Relaxed structures from a DFT study of the intrinsic stacking fault on (111) in a random zinc-blende ZnSe0.5Te0.5 alloy

They can include metastable forms and reference structures, such as a clean host or a free molecule. Learned potentials proposed many of the starting structures, and made any amorphous part.

The alloy (36 Se, 36 Te and 72 Zn atoms), relaxed in r2SCAN:
144
Lattice="12.5003 -7.217 0 0 14.4341 0 -2.0834 1.2028 20.4396" pbc="T T T"
Zn 2.073 6.139 0.348
Zn 4.023 9.494 0.328
Zn 2.231 13.125 0.343
Zn 4.303 2.341 0.39
Zn 8.342 2.546 0.442
Zn 10.408 5.898 0.383
Zn 6.073 5.964 0.414
Zn -0.002 9.61 0.432
Zn 6.179 -1.148 0.526
Zn 10.537 -1.084 0.506
Zn 0.048 2.397 0.575
Zn 8.291 9.624 0.557
Se 8.34 2.397 2.937
Se -0.073 9.598 2.931
Se 8.374 -4.758 3.03
Te 2.141 -1.224 2.988
Se 6.318 -1.198 2.995
Se 10.405 -1.159 2.969
Te 4.213 2.346 3.042
Se -0.02 2.431 3.038
Te 2.025 6.032 2.986
Te 10.398 6.04 3.008
Te 4.164 9.595 2.955
Te 6.224 6.002 3.055
Zn 10.438 -3.539 3.723
Zn 8.354 0.031 3.69
Zn 6.34 -3.549 3.759
Zn 10.382 3.516 3.758
Zn -0.12 7.284 3.796
Zn 1.955 10.727 3.808
Zn 0.029 0.093 3.864
Zn 2.002 3.562 3.898
Zn 8.301 7.347 3.927
Zn 4.325 -0.115 3.967
Zn 6.377 3.536 3.96
Zn 4.118 7.213 4.037
Se 0.028 0.035 6.33
Te 8.288 0.066 6.331
Te 10.483 -3.648 6.35
Se 4.194 0.041 6.434
Se 2.109 3.582 6.375
Se 6.212 3.615 6.438
Te 10.349 3.663 6.382
Te 0.046 7.201 6.424
Se 8.276 7.179 6.412
Te 2.122 10.828 6.43
Te 6.245 10.794 6.391
Se 4.173 7.178 6.485
Zn 2.094 1.204 7.084
Zn 4.144 4.789 7.131
Zn 10.396 8.271 7.111
Zn 8.37 -2.385 7.231
Zn 0 12.146 7.176
Zn 4.206 -2.261 7.332
Zn 10.426 1.223 7.311
Zn 6.164 1.286 7.311
Zn 0.126 4.737 7.337
Zn 8.181 4.85 7.303
Zn 6.245 8.303 7.278
Zn 2.183 8.374 7.39
Te 2.127 1.182 9.703
Te 10.382 8.369 9.722
Se 4.239 -2.411 9.809
Te 8.318 -2.373 9.841
Se 6.281 1.218 9.798
Te 4.156 4.85 9.772
Se 8.237 4.805 9.81
Se 0.04 4.853 9.83
Se 6.182 8.379 9.754
Te 0.025 11.986 9.801
Te 10.418 1.213 9.913
Se 2.114 8.396 9.864
Zn 8.186 9.549 10.526
Zn 4.168 9.616 10.546
Zn 2.209 -1.275 10.621
Zn 4.275 2.37 10.584
Zn 0.011 2.49 10.552
Zn 10.306 5.898 10.614
Zn 6.177 -1.103 10.702
Zn 8.242 2.47 10.716
Zn 2.026 6.063 10.733
Zn 6.288 6.081 10.683
Zn 10.513 -1.264 10.759
Zn 0.123 9.557 10.775
Te 8.281 9.629 13.138
Se 6.29 -1.101 13.196
Se 10.436 -1.113 13.233
Te 4.249 2.421 13.194
Se 8.356 2.389 13.211
Te 0.009 2.474 13.16
Te 10.361 5.912 13.226
Se 6.206 6.008 13.168
Se 2.045 6.08 13.222
Te 4.119 9.59 13.18
Te 2.148 13.17 13.242
Se -0.024 9.544 13.274
Zn 6.207 -3.445 13.948
Zn 10.379 -3.457 13.954
Zn 0 0 14.031
Zn 8.352 0.031 14.032
Zn 2.136 3.748 14
Zn 6.401 3.684 13.99
Zn 8.198 7.158 14.034
Zn 10.418 3.439 14.119
Zn 4.155 7.106 14.074
Zn -0.004 7.212 14.107
Zn 4.277 -0.024 14.164
Zn 1.948 10.714 14.17
Se 8.365 0.05 16.546
Te 6.183 -3.541 16.557
Te 10.397 -3.512 16.559
Se 4.204 -0.026 16.625
Se 10.445 3.505 16.63
Te 6.303 3.612 16.614
Te 2.138 3.651 16.623
Se 4.089 7.215 16.574
Te 8.294 7.16 16.638
Se -0.019 7.287 16.594
Se 2.022 10.757 16.641
Te 0.061 14.355 16.65
Zn 10.429 -5.972 17.427
Zn 8.291 -2.248 17.448
Zn 6.277 1.095 17.391
Zn 0.013 4.962 17.413
Zn 2.055 8.398 17.417
Zn 6.097 8.399 17.39
Zn 4.009 12.065 17.392
Zn 2.223 1.164 17.525
Zn 10.405 1.184 17.47
Zn -0.03 11.847 17.504
Zn 8.48 4.697 17.573
Zn 4.22 4.941 17.554
Se 2.035 8.386 19.911
Se 2.135 1.191 20.011
Te 6.257 1.252 20.031
Se 10.437 1.263 19.979
Te 0.061 4.835 20.031
Se 4.192 4.837 20.035
Te 6.168 8.38 20.016
Se -0.048 11.949 19.994
Te 4.069 12.036 20.026
Te -2.031 15.597 20.038
Te 8.347 -2.357 20.084
Se 8.378 4.758 20.055

The alloy (36 Se, 36 Te and 72 Zn atoms), relaxed in r2SCAN:
144
Lattice="12.5003 -7.217 0 0 14.4341 0 0 -2.4057 20.4406" pbc="T T T"
Zn 4.306 2.339 0.343
Zn 0.003 9.635 0.336
Zn 8.35 2.548 0.363
Zn 6.068 5.948 0.357
Zn 4.033 9.523 0.358
Zn 8.284 -4.803 0.535
Zn 2.232 -1.308 0.457
Zn 6.192 -1.153 0.462
Zn 10.522 -1.074 0.524
Zn 0.029 2.413 0.537
Zn 10.414 5.873 0.521
Zn 2.052 6.142 0.454
Se 2.001 6.016 2.948
Se 8.397 -4.818 3.004
Se 12.469 -4.802 2.992
Se 2.092 -1.204 2.96
Se 10.449 -1.216 2.992
Te 4.134 2.374 2.981
Te 8.347 2.429 3.021
Te 12.488 2.446 2.971
Te 6.22 6.005 2.975
Se 10.456 6.038 3.004
Te 4.169 9.603 2.996
Te 6.277 -1.239 3.09
Zn 10.432 -3.594 3.717
Zn 0.038 0.019 3.687
Zn 1.973 3.662 3.737
Zn 12.475 -0.06 3.785
Zn 4.017 7.134 3.844
Zn 8.428 7.26 3.754
Zn 6.385 -3.729 3.936
Zn 4.06 -0.069 3.941
Zn 8.47 -0.041 3.942
Zn 2.093 10.932 3.883
Zn 6.217 3.598 4.011
Zn 10.406 3.739 3.95
Te 10.373 -3.546 6.347
Te 0.075 -0.054 6.325
Se 2.105 10.864 6.342
Se 6.273 -3.572 6.416
Se 4.181 -0.033 6.404
Se 8.297 0.014 6.428
Te 12.436 0.068 6.402
Te 2.137 3.588 6.385
Se 10.367 3.569 6.426
Te 8.335 7.179 6.388
Se 6.263 3.565 6.467
Te 4.205 7.221 6.455
Zn 4.178 -2.415 7.093
Zn 6.227 1.181 7.127
Zn 12.48 4.665 7.129
Zn 10.466 -6.007 7.221
Zn 2.086 8.545 7.194
Zn 8.24 -2.319 7.299
Zn 2.198 1.134 7.336
Zn 10.259 1.241 7.315
Zn 8.328 4.69 7.276
Zn 0.026 4.829 7.295
Zn 6.299 8.567 7.33
Zn 4.268 4.753 7.38
Te 4.21 -2.43 9.71
Te 12.464 4.762 9.734
Te 10.404 -5.981 9.834
Se 8.362 -2.388 9.79
Se 2.121 1.249 9.829
Te 6.239 1.244 9.769
Se 10.316 1.199 9.818
Se 8.264 4.772 9.752
Te 2.108 8.382 9.815
Se 6.324 8.417 9.809
Te 0.006 4.817 9.902
Se 4.196 4.784 9.856
Zn 10.266 5.944 10.527
Zn 6.248 6.007 10.539
Zn 6.359 -1.236 10.581
Zn 2.094 -1.114 10.551
Zn 12.386 2.29 10.622
Zn 4.296 9.55 10.631
Zn 8.263 -4.71 10.697
Zn 10.329 -1.142 10.706
Zn 4.109 2.456 10.734
Zn 8.367 2.476 10.688
Zn 0.095 2.343 10.762
Zn 2.206 5.946 10.771
Te 10.367 6.025 13.137
Se 8.375 -4.712 13.193
Te 6.334 -1.187 13.19
Se 10.446 -1.223 13.201
Te 2.093 -1.136 13.158
Te 12.443 2.299 13.233
Se 8.288 2.404 13.173
Se 0.024 2.486 13.237
Se 4.132 2.469 13.226
Te 6.202 5.982 13.174
Se 2.058 5.931 13.271
Te 4.23 9.559 13.25
Zn 8.29 7.377 13.946
Zn 12.466 -7.074 13.973
Zn 10.44 -3.58 14.021
Zn 4.218 0.135 14.001
Zn 8.491 0.074 13.975
Zn 10.283 3.557 14.029
Zn 2.079 10.828 14.03
Zn 6.236 3.505 14.085
Zn 2.083 3.601 14.105
Zn 0.004 7.043 14.128
Zn 6.36 -3.631 14.161
Zn 4.029 7.098 14.168
Se 10.459 -3.557 16.531
Te 12.482 -7.132 16.582
Se 6.282 -3.631 16.621
Te 4.207 0.04 16.623
Te 8.392 0.004 16.594
Se 6.169 3.624 16.589
Te 10.383 3.567 16.632
Se 2.065 3.684 16.593
Se 0.036 7.114 16.642
Se 4.102 7.143 16.638
Te 8.267 7.276 16.555
Te 2.133 10.756 16.651
Zn 10.37 -5.852 17.435
Zn 8.369 -2.517 17.362
Zn 2.091 1.369 17.423
Zn 8.194 4.785 17.415
Zn 6.09 8.451 17.368
Zn 4.294 -2.45 17.531
Zn 12.495 -2.431 17.479
Zn 10.564 1.109 17.546
Zn 6.299 1.331 17.512
Zn 4.124 4.794 17.451
Zn 2.068 8.257 17.504
Zn 0.01 12.06 17.48
Se 4.197 -2.429 20.021
Te 8.351 -2.358 19.994
Se 6.27 1.219 19.982
Se 10.459 1.18 20.022
Te 2.139 1.253 20.041
Se 4.089 4.79 19.953
Te 8.28 4.755 20.047
Se 0.022 4.863 19.993
Se 2.062 8.373 19.994
Te 6.155 8.417 19.995
Te 10.417 -5.95 20.068
Te 0.047 11.967 20.105

The alloy (36 Se, 36 Te and 72 Zn atoms), relaxed in r2SCAN:
144
Lattice="12.5003 -7.217 0 0 14.4341 0 2.0834 1.2028 20.4401" pbc="T T T"
Zn 2.219 13.147 0.333
Zn 6.195 -1.134 0.424
Zn 12.496 2.403 0.439
Zn 8.361 2.535 0.379
Zn 10.411 5.873 0.422
Zn 6.082 5.959 0.376
Zn 2.062 6.149 0.443
Zn 8.286 9.61 0.392
Zn 10.528 -1.09 0.528
Zn 4.303 2.35 0.468
Zn 4.019 9.521 0.455
Zn 12.528 -4.825 0.579
Se 12.504 2.366 2.934
Se 2.039 6.053 2.925
Se 4.067 9.572 2.948
Se 12.554 -4.765 3.045
Te 6.277 -1.194 3.043
Se 10.511 -1.182 2.998
Se 4.162 2.413 2.966
Te 8.357 2.391 3.034
Te 6.156 5.996 3.004
Te 8.347 9.625 3.004
Te 2.108 13.246 2.971
Te 10.43 5.987 3.061
Zn 12.531 0.025 3.733
Zn 2.128 3.672 3.683
Zn 10.534 -3.53 3.782
Zn 4.01 7.258 3.797
Zn 2.035 10.728 3.752
Zn 6.099 10.731 3.801
Zn 8.499 -0.084 3.931
Zn 4.181 0.119 3.903
Zn 6.14 3.543 3.929
Zn 12.508 7.332 3.918
Zn 10.548 3.525 3.964
Zn 8.289 7.196 3.988
Te 2.164 3.571 6.323
Te 10.425 -3.633 6.407
Se 4.186 0.046 6.357
Se 8.367 0.048 6.413
Te 12.463 0.067 6.358
Se 6.269 3.575 6.395
Se 10.382 3.609 6.441
Te 4.206 7.196 6.425
Se 12.453 7.177 6.406
Te 6.286 10.829 6.427
Te 2.012 10.886 6.377
Se 8.342 7.172 6.453
Zn 2.055 1.068 7.122
Zn 6.268 1.197 7.093
Zn 8.312 4.789 7.123
Zn 12.56 -2.39 7.236
Zn 4.164 12.148 7.175
Zn 8.374 -2.254 7.321
Zn 10.328 1.285 7.318
Zn 4.289 4.736 7.348
Zn 12.347 4.851 7.306
Zn 10.412 8.297 7.26
Zn 2.1 8.451 7.32
Zn 6.355 8.369 7.373
Te 2.043 1.156 9.729
Te 6.295 1.177 9.71
Se 10.347 8.378 9.741
Se 8.403 -2.41 9.802
Te 12.49 -2.372 9.846
Se 10.444 1.22 9.804
Se 12.4 4.807 9.811
Se 4.205 4.851 9.838
Te 8.32 4.851 9.766
Te 4.19 11.983 9.799
Te 2.084 8.431 9.92
Se 6.28 8.394 9.852
Zn 12.346 -4.884 10.53
Zn 8.333 9.615 10.537
Zn 6.375 -1.28 10.625
Zn 8.439 2.374 10.587
Zn 4.177 2.486 10.555
Zn 1.973 13.114 10.61
Zn 10.342 -1.104 10.7
Zn 12.407 2.474 10.717
Zn 6.192 6.066 10.731
Zn 10.449 6.084 10.68
Zn 2.182 5.954 10.766
Zn 4.292 9.554 10.774
Te 12.451 -4.8 13.141
Te 6.316 -1.269 13.245
Se 10.459 -1.099 13.194
Te 8.415 2.425 13.197
Se 12.525 2.394 13.21
Te 4.18 2.466 13.162
Se 10.368 6.014 13.164
Se 2.111 6.103 13.239
Se 6.21 6.082 13.222
Te 8.289 9.59 13.173
Te 2.035 13.124 13.222
Se 4.143 9.537 13.275
Zn 10.373 -3.443 13.95
Zn 4.169 -0.007 14.041
Zn 12.525 0.034 14.019
Zn 10.568 3.691 13.985
Zn 2.056 3.758 13.958
Zn 6.3 3.751 14.001
Zn 12.37 7.157 14.013
Zn 8.314 7.109 14.08
Zn 4.167 7.211 14.123
Zn 2.09 10.653 14.125
Zn 8.443 -0.022 14.162
Zn 6.114 10.705 14.165
Se 12.547 0.056 16.528
Te 10.343 -3.541 16.558
Se 8.362 -0.024 16.623
Te 10.467 3.618 16.607
Te 2.078 3.706 16.564
Te 6.292 3.658 16.624
Se 8.236 7.217 16.584
Te 12.467 7.156 16.612
Se 4.151 7.287 16.619
Se 2.121 10.716 16.64
Se 6.175 10.747 16.636
Te 4.223 -0.083 16.663
Zn 8.15 -2.377 17.373
Zn 12.466 -2.241 17.417
Zn 10.455 1.089 17.353
Zn 2.086 1.244 17.426
Zn 10.267 8.38 17.356
Zn 6.383 1.179 17.525
Zn 4.182 4.969 17.458
Zn 2.08 8.399 17.495
Zn 6.21 8.41 17.467
Zn 4.143 11.846 17.529
Zn 12.654 4.699 17.554
Zn 8.376 4.933 17.553
Te 12.526 -2.344 20.048
Te 2.114 1.164 20.039
Se 6.288 1.222 20.011
Te 10.452 1.246 19.982
Se 8.348 4.82 20.034
Se 12.56 4.759 20.032
Te 10.351 8.338 19.974
Se 6.185 8.414 19.975
Se 2.108 8.478 20.013
Se 4.13 11.955 20.027
Te 8.197 12.027 19.999
Te 4.23 4.851 20.086

The alloy (36 Se, 36 Te and 72 Zn atoms), relaxed in r2SCAN:
144
Lattice="12.5003 -7.217 0 0 14.4341 0 0 -2.4057 20.4386" pbc="T T T"
Zn 8.387 4.633 0.347
Zn 4.321 4.906 0.326
Zn 4.005 -2.342 0.381
Zn 6.153 1.283 0.372
Zn 2.099 8.4 0.404
Zn 6.101 8.382 0.358
Zn 0.006 11.838 0.366
Zn 10.404 -6.018 0.509
Zn 2.188 1.183 0.467
Zn 10.52 1.211 0.474
Zn 0.028 4.965 0.499
Zn 8.252 -2.372 0.578
Se 2.043 8.376 2.912
Se 10.459 -5.943 2.976
Te 4.136 -2.375 3.023
Se 8.375 -2.373 3.043
Se 12.479 -2.379 2.964
Se 10.445 1.121 2.974
Se 2.055 1.24 2.952
Te 6.239 1.203 3.026
Te 12.482 4.743 2.997
Te 4.155 4.841 2.953
Te 8.388 4.761 2.986
Te 6.269 8.486 2.979
Zn 10.434 -3.569 3.72
Zn 0.009 0.089 3.728
Zn 1.98 3.586 3.731
Zn 0.006 7.196 3.734
Zn 4.08 7.302 3.826
Zn 8.467 7.269 3.791
Zn 6.362 -3.496 3.928
Zn 8.43 -0.045 3.884
Zn 4.013 0.096 3.94
Zn 10.415 3.402 3.944
Zn 2.083 10.66 3.875
Zn 6.242 3.65 4
Se 2.105 10.799 6.341
Te 10.375 -3.552 6.356
Se 6.27 -3.516 6.414
Te 0.072 -0.059 6.364
Se 4.17 0 6.407
Se 8.286 0.02 6.393
Te 12.446 0.068 6.369
Se 10.359 3.498 6.424
Te 2.145 3.569 6.384
Te 8.344 7.184 6.422
Te 4.221 7.258 6.448
Se 6.269 3.579 6.461
Zn 4.153 -2.399 7.072
Zn 6.228 1.194 7.126
Zn 12.476 4.624 7.096
Zn 2.083 8.513 7.242
Zn 10.473 -6.003 7.262
Zn 8.247 -2.297 7.298
Zn 10.26 1.198 7.332
Zn 8.34 4.678 7.272
Zn 0.035 4.829 7.275
Zn 6.307 8.605 7.326
Zn 2.191 1.136 7.376
Zn 4.272 4.772 7.352
Te 4.197 -2.423 9.695
Te 12.459 4.75 9.713
Se 8.272 4.765 9.75
Se 8.362 -2.384 9.789
Te 6.242 1.247 9.766
Se 10.317 1.179 9.826
Se 4.201 4.79 9.835
Te 2.109 8.371 9.845
Se 6.326 8.431 9.805
Te 10.404 -5.982 9.868
Se 2.12 1.246 9.855
Te 0.011 4.817 9.888
Zn 10.272 5.934 10.534
Zn 6.253 6.012 10.525
Zn 6.351 -1.236 10.569
Zn 2.082 -1.125 10.558
Zn 12.381 2.287 10.624
Zn 4.298 9.56 10.628
Zn 8.26 -4.702 10.708
Zn 10.333 -1.155 10.714
Zn 4.114 2.464 10.727
Zn 8.371 2.471 10.689
Zn 0.097 2.352 10.775
Zn 2.211 5.931 10.776
Te 10.367 6.017 13.146
Se 8.373 -4.703 13.204
Te 6.328 -1.182 13.18
Se 10.446 -1.226 13.206
Te 2.085 -1.139 13.165
Te 12.444 2.298 13.235
Se 8.291 2.401 13.173
Se 0.024 2.494 13.249
Se 4.131 2.476 13.219
Te 6.205 5.985 13.161
Te 4.232 9.568 13.249
Se 2.065 5.927 13.272
Zn 8.29 7.381 13.942
Zn 12.46 -7.068 13.975
Zn 10.44 -3.578 14.036
Zn 4.214 0.141 13.99
Zn 8.487 0.069 13.974
Zn 10.284 3.547 14.042
Zn 2.079 10.824 14.041
Zn 6.238 3.506 14.073
Zn 2.085 3.603 14.118
Zn 0.009 7.037 14.119
Zn 6.357 -3.619 14.168
Zn 4.035 7.105 14.159
Se 10.458 -3.556 16.548
Te 12.471 -7.127 16.584
Se 6.266 -3.612 16.628
Te 8.385 -0.011 16.595
Te 4.206 0.051 16.613
Te 10.386 3.532 16.643
Se 6.173 3.619 16.575
Se 2.075 3.685 16.607
Se 0.047 7.093 16.631
Se 4.107 7.151 16.629
Te 8.258 7.277 16.552
Te 2.128 10.743 16.662
Zn 10.355 -5.851 17.438
Zn 8.362 -2.527 17.378
Zn 2.089 1.364 17.417
Zn 4.146 4.807 17.438
Zn 8.199 4.777 17.385
Zn 6.084 8.472 17.357
Zn 4.268 -2.423 17.53
Zn 10.573 1.054 17.541
Zn 6.302 1.331 17.509
Zn 0.002 4.78 17.494
Zn 2.065 8.237 17.506
Zn 0.002 12.06 17.456
Se 4.114 4.819 19.932
Se 4.172 -2.391 20.014
Te 8.336 -2.365 20.009
Se 10.469 1.099 20.007
Se 6.28 1.22 19.973
Te 2.129 1.265 20.027
Te 8.282 4.747 20.002
Se 0.036 4.859 20.01
Se 2.066 8.333 19.991
Te 6.148 8.458 19.977
Te 10.403 -5.941 20.065
Te 0.031 11.965 20.067

The alloy (36 Se, 36 Te and 72 Zn atoms), relaxed in r2SCAN:
144
Lattice="12.5003 -7.217 0 0 14.4341 0 2.0834 1.2028 20.4407" pbc="T T T"
Zn 4.32 4.901 0.313
Zn 4 12.094 0.33
Zn 6.154 1.279 0.362
Zn 8.387 4.645 0.378
Zn 12.496 4.638 0.351
Zn 2.099 8.393 0.377
Zn 6.11 8.36 0.357
Zn 12.525 -2.257 0.499
Zn 2.168 1.171 0.511
Zn 10.525 1.217 0.474
Zn 8.27 -2.372 0.552
Zn 10.402 8.4 0.566
Te 4.148 4.838 2.934
Se 2.048 8.37 2.881
Se 8.41 -2.361 3.012
Se 12.469 -2.377 2.963
Se 10.461 1.145 2.976
Se 2.01 1.217 3.008
Te 6.248 1.195 3.013
Te 8.391 4.782 3.029
Te 12.471 4.77 2.981
Te 6.277 8.456 2.98
Se 10.445 8.47 3.045
Te 4.133 12.054 2.955
Zn 10.437 -3.579 3.748
Zn 12.517 -0.015 3.722
Zn 1.973 3.592 3.718
Zn 4.07 7.298 3.818
Zn 2.072 10.665 3.786
Zn 6.374 10.945 3.8
Zn 8.455 -0.038 3.87
Zn 4.02 0.07 3.899
Zn 8.448 7.276 3.927
Zn 12.468 7.273 3.872
Zn 10.438 3.426 3.961
Zn 6.229 3.645 3.978
Te 10.412 -3.637 6.39
Se 4.159 0.029 6.356
Se 8.356 0.067 6.375
Te 12.464 0.059 6.356
Te 2.133 3.547 6.357
Se 6.275 3.601 6.435
Se 10.354 3.595 6.441
Se 12.437 7.149 6.377
Te 4.227 7.203 6.443
Se 8.376 7.188 6.412
Te 2.027 10.864 6.408
Te 6.334 10.88 6.43
Zn 2.028 1.039 7.133
Zn 6.251 1.2 7.072
Zn 8.317 4.818 7.139
Zn 12.538 -2.395 7.249
Zn 4.175 12.14 7.188
Zn 8.4 -2.217 7.343
Zn 10.321 1.276 7.312
Zn 12.339 4.826 7.292
Zn 10.424 8.299 7.264
Zn 2.104 8.429 7.337
Zn 6.39 8.393 7.34
Zn 4.269 4.737 7.353
Te 2.038 1.142 9.737
Te 6.29 1.179 9.694
Se 10.356 8.379 9.742
Se 8.417 -2.393 9.816
Se 10.442 1.217 9.799
Se 12.4 4.8 9.803
Se 4.201 4.852 9.844
Te 8.327 4.866 9.775
Se 6.296 8.403 9.827
Te 4.2 11.982 9.809
Te 12.482 -2.374 9.859
Te 2.089 8.422 9.932
Zn 12.35 -4.887 10.54
Zn 8.342 9.622 10.528
Zn 6.38 -1.27 10.629
Zn 8.435 2.378 10.57
Zn 4.173 2.484 10.553
Zn 1.971 13.101 10.613
Zn 10.347 -1.095 10.723
Zn 12.406 2.468 10.713
Zn 6.192 6.077 10.724
Zn 10.461 6.087 10.687
Zn 2.178 5.946 10.779
Zn 4.304 9.55 10.766
Te 12.448 -4.81 13.15
Te 6.312 -1.26 13.249
Se 10.454 -1.097 13.214
Te 8.409 2.426 13.182
Se 12.524 2.383 13.207
Te 4.172 2.468 13.162
Se 10.376 6.01 13.171
Se 6.213 6.087 13.217
Te 8.289 9.592 13.164
Te 2.03 13.116 13.226
Se 2.106 6.096 13.252
Se 4.149 9.535 13.267
Zn 10.373 -3.448 13.95
Zn 4.16 -0.003 14.04
Zn 12.523 0.028 14.038
Zn 10.567 3.68 13.976
Zn 2.046 3.751 13.974
Zn 6.297 3.753 13.992
Zn 12.373 7.151 14.038
Zn 8.323 7.114 14.072
Zn 4.168 7.211 14.117
Zn 2.09 10.642 14.116
Zn 8.436 -0.011 14.171
Zn 6.117 10.711 14.159
Te 10.345 -3.549 16.557
Se 8.346 -0.002 16.633
Se 12.542 0.046 16.55
Te 10.469 3.6 16.595
Te 2.06 3.699 16.581
Te 6.294 3.669 16.616
Te 12.476 7.139 16.641
Se 8.264 7.229 16.576
Se 4.16 7.292 16.608
Se 2.125 10.7 16.627
Se 6.191 10.762 16.627
Te 4.21 -0.078 16.662
Zn 8.17 -2.355 17.359
Zn 12.445 -2.251 17.444
Zn 10.447 1.082 17.373
Zn 4.174 4.971 17.427
Zn 6.233 8.417 17.43
Zn 10.292 8.384 17.387
Zn 2.085 1.241 17.459
Zn 6.346 1.195 17.529
Zn 12.655 4.663 17.546
Zn 8.393 4.943 17.517
Zn 2.084 8.386 17.491
Zn 4.143 11.845 17.496
Se 6.201 8.423 19.921
Te 8.237 -2.381 19.977
Se 6.243 1.231 20.013
Te 10.426 1.246 20.001
Se 12.545 4.712 20.015
Se 8.373 4.83 19.982
Te 4.21 4.86 20.04
Te 10.379 8.352 20.008
Se 2.115 8.461 20.005
Se 4.135 11.941 19.977
Te 12.494 -2.358 20.072
Te 2.105 1.15 20.071

The alloy (36 Se, 36 Te and 72 Zn atoms), relaxed in r2SCAN:
144
Lattice="12.5003 -7.217 0 0 14.4341 0 -2.0834 1.2028 20.4394" pbc="T T T"
Zn 6.139 1.291 0.33
Zn 8.376 4.648 0.333
Zn 0.017 11.855 0.339
Zn 4.005 12.105 0.329
Zn 10.544 1.207 0.428
Zn 4.308 4.907 0.387
Zn 2.112 8.39 0.401
Zn 6.099 8.351 0.389
Zn 8.267 -2.386 0.528
Zn 2.177 1.184 0.541
Zn 0.038 4.956 0.509
Zn 10.398 8.398 0.566
Se 10.495 1.111 2.916
Se 2.068 8.361 2.913
Se 10.43 -5.98 3.044
Te 4.138 -2.352 2.956
Se 8.401 -2.395 2.982
Se 2.039 1.244 3.045
Te 6.226 1.211 2.971
Se -0.013 4.828 2.975
Te 4.133 4.845 3.032
Te 8.361 4.774 2.971
Te 6.246 8.441 3.017
Te 0.014 11.981 2.963
Zn 10.448 -3.581 3.723
Zn 8.441 -0.039 3.719
Zn 0.039 7.186 3.739
Zn 6.354 -3.489 3.798
Zn -0.01 0.065 3.823
Zn 10.43 3.415 3.799
Zn 2.115 10.658 3.807
Zn 1.958 3.597 3.852
Zn 8.426 7.239 3.916
Zn 4.047 0.081 3.954
Zn 6.247 3.624 4.008
Zn 4.06 7.304 3.961
Se 0.015 0.017 6.305
Se 2.087 3.592 6.35
Te 10.486 -3.661 6.36
Se 4.145 0.083 6.43
Te 8.303 0.062 6.355
Te 10.357 3.647 6.415
Se 8.289 7.15 6.407
Te 0.086 7.186 6.387
Se 4.165 7.201 6.435
Te 2.157 10.818 6.434
Te 6.257 10.818 6.426
Se 6.178 3.64 6.474
Zn 2.049 1.225 7.092
Zn 4.104 4.821 7.127
Zn 10.398 8.254 7.116
Zn 6.248 8.303 7.248
Zn 0.019 12.131 7.167
Zn 8.392 -2.383 7.266
Zn 4.207 -2.23 7.336
Zn 10.463 1.197 7.308
Zn 6.149 1.294 7.292
Zn 0.122 4.737 7.343
Zn 8.181 4.836 7.322
Zn 2.197 8.371 7.402
Te 2.107 1.193 9.708
Se 6.183 8.378 9.734
Te 10.378 8.363 9.726
Se 4.236 -2.392 9.813
Se 6.274 1.22 9.786
Se 8.234 4.8 9.821
Se 0.037 4.857 9.836
Te 4.145 4.864 9.768
Te 0.033 11.986 9.795
Te 8.32 -2.372 9.871
Te 10.43 1.202 9.911
Se 2.118 8.398 9.867
Zn 8.183 9.542 10.53
Zn 4.175 9.625 10.532
Zn 2.205 -1.263 10.629
Zn 4.267 2.378 10.566
Zn -0.004 2.496 10.564
Zn 10.31 5.891 10.612
Zn 6.175 -1.093 10.711
Zn 8.244 2.459 10.704
Zn 2.021 6.068 10.742
Zn 6.284 6.086 10.682
Zn 10.518 -1.266 10.781
Zn 0.126 9.558 10.774
Te 8.286 9.624 13.144
Se 6.289 -1.094 13.205
Te 4.245 2.425 13.179
Se 8.36 2.382 13.2
Te 0.003 2.471 13.169
Te 10.365 5.901 13.225
Se 6.209 6.011 13.168
Se 2.048 6.084 13.228
Te 4.127 9.595 13.166
Te 2.144 13.174 13.249
Se 10.444 -1.118 13.254
Se -0.018 9.537 13.272
Zn 6.213 -3.443 13.944
Zn 10.38 -3.462 13.979
Zn 8.357 0.03 14.035
Zn 2.132 3.749 13.993
Zn 6.402 3.68 13.973
Zn 8.207 7.154 14.037
Zn -0.008 14.431 14.041
Zn 10.423 3.427 14.116
Zn 4.159 7.116 14.073
Zn 0.004 7.212 14.122
Zn 4.27 -0.013 14.168
Zn 1.953 10.71 14.16
Se 8.374 0.051 16.547
Te 6.18 -3.54 16.552
Te 10.397 -3.513 16.587
Se 4.174 -0.006 16.63
Se 10.457 3.483 16.625
Te 6.296 3.606 16.594
Te 2.124 3.665 16.614
Te 8.307 7.148 16.642
Se 4.095 7.235 16.575
Se -0.003 7.289 16.612
Se 2.023 10.754 16.629
Te 0.035 14.351 16.662
Zn 8.282 -2.245 17.443
Zn 6.275 1.084 17.367
Zn 0.013 4.971 17.438
Zn 2.066 8.412 17.444
Zn 6.122 8.396 17.382
Zn 4 12.074 17.36
Zn 10.42 -5.971 17.467
Zn 2.173 1.191 17.52
Zn 10.423 1.168 17.485
Zn 8.487 4.668 17.539
Zn 4.215 4.951 17.512
Zn -0.023 11.838 17.496
Se 2.034 8.411 19.942
Se 2.066 1.233 20.001
Te 6.253 1.246 19.992
Se 8.385 4.718 20.004
Se 4.183 4.846 19.976
Te 6.205 8.366 20.002
Se -2.03 8.453 19.997
Se -0.018 11.932 19.976
Te 4.064 12.039 19.979
Te 8.34 -2.357 20.07
Te 0.056 4.862 20.055
Te 10.449 8.376 20.081
